Relaxed surfaces of ZrPdAu2 (Pmmn)

Miller indices refer to the conventional cell with roughly a = 5.8 Å, b = 4.7 Å, c = 5.0 Å. A slab's termination, or an adsorbate's site, needn't be the most stable one. Unless it was free, the lattice is the bulk crystal's, which may come from another functional.

A (001) slab (12 Au, 6 Pd and 6 Zr atoms), relaxed in r2SCAN:
24
Lattice="4.8396 0 0 0 5.7298 0 0 0 28.5285" pbc="T T F"
Au 0 1.416 7.571
Au 0 4.313 7.571
Pd 2.42 0 8.395
Zr 2.42 2.865 8.455
Zr 0 0 9.97
Pd 0 2.865 10.064
Au 2.42 1.421 10.914
Au 2.42 4.309 10.914
Au 0 1.446 12.561
Au 0 4.284 12.561
Pd 2.42 0 13.482
Zr 2.42 2.865 13.511
Zr 0 0 15.017
Pd 0 2.865 15.047
Au 2.42 1.419 15.968
Au 2.42 4.311 15.968
Au 0 1.444 17.614
Au 0 4.286 17.614
Pd 2.42 0 18.465
Zr 2.42 2.865 18.558
Zr 0 0 20.074
Pd 0 2.865 20.133
Au 2.42 1.448 20.957
Au 2.42 4.281 20.957

A (010) slab (12 Au, 6 Pd and 6 Zr atoms), relaxed in r2SCAN:
24
Lattice="5.0444 0 0 0 5.7298 0 0 0 27.099" pbc="T T F"
Au 0.797 1.454 7.442
Au 0.797 4.276 7.442
Zr 3.253 0 7.646
Pd 3.294 2.865 7.588
Pd 1.77 0 9.947
Zr 1.774 2.865 9.854
Au 4.251 1.42 9.955
Au 4.251 4.31 9.955
Zr 3.282 0 12.349
Au 0.81 1.458 12.338
Pd 3.286 2.865 12.337
Au 0.81 4.272 12.338
Pd 1.758 0 14.762
Au 4.235 1.407 14.761
Zr 1.763 2.865 14.75
Au 4.235 4.323 14.761
Au 0.793 1.445 17.144
Au 0.793 4.285 17.144
Zr 3.271 0 17.245
Pd 3.274 2.865 17.152
Pd 1.751 0 19.511
Zr 1.792 2.865 19.453
Au 4.247 1.411 19.657
Au 4.247 4.318 19.657

A (201) slab (20 Au, 10 Pd and 10 Zr atoms), relaxed in r2SCAN:
40
Lattice="4.8396 0 0 0 11.6024 0 0 0 25.7942" pbc="T T F"
Au 2.42 3.015 7.559
Pd 2.42 5.92 7.632
Au 2.42 8.776 7.583
Zr 2.42 0.102 7.797
Au 0 10.211 8.122
Au 0 4.41 8.168
Pd 0 1.458 8.258
Zr 0 7.252 8.337
Zr 2.42 4.513 9.982
Au 2.42 1.555 10.132
Au 2.42 7.383 10.071
Pd 2.42 10.278 10.06
Zr 0 0.025 10.671
Au 0 3.002 10.761
Pd 0 5.842 10.758
Au 0 8.755 10.816
Au 2.42 0.154 12.546
Pd 2.42 3.077 12.547
Au 2.42 5.922 12.502
Zr 2.42 8.893 12.573
Au 0 1.544 13.248
Zr 0 4.408 13.222
Pd 0 10.224 13.247
Au 0 7.379 13.293
Au 2.42 4.546 14.979
Pd 2.42 7.459 15.036
Au 2.42 10.299 15.034
Zr 2.42 1.673 15.123
Au 0 0.144 15.662
Pd 0 3.023 15.734
Au 0 5.918 15.723
Zr 0 8.788 15.812
Pd 2.42 0.24 17.536
Zr 2.42 6.049 17.457
Au 2.42 8.891 17.627
Au 2.42 3.09 17.672
Zr 0 1.597 17.997
Au 0 4.525 18.211
Pd 0 7.381 18.162
Au 0 10.286 18.235

A (101) slab (12 Au, 6 Pd and 6 Zr atoms), relaxed in r2SCAN:
24
Lattice="4.8396 0 0 0 7.6339 0 0 0 25.6221" pbc="T T F"
Pd 2.42 1.215 7.651
Au 0 7.338 7.688
Au 2.42 3.921 8.459
Zr 0 2.252 8.77
Zr 2.42 6.682 9.332
Au 0 5.057 9.459
Au 2.42 1.749 10.402
Pd 0 0.058 10.596
Pd 2.42 4.482 11.266
Au 0 2.781 11.579
Au 2.42 7.188 12.168
Zr 0 5.499 12.355
Zr 2.42 2.351 13.267
Au 0 0.662 13.455
Au 2.42 5.069 14.043
Pd 0 3.368 14.356
Pd 2.42 0.158 15.026
Au 0 6.101 15.22
Au 2.42 2.792 16.163
Zr 0 1.167 16.29
Zr 2.42 5.597 16.852
Au 0 3.929 17.163
Au 2.42 0.511 17.934
Pd 0 6.634 17.971
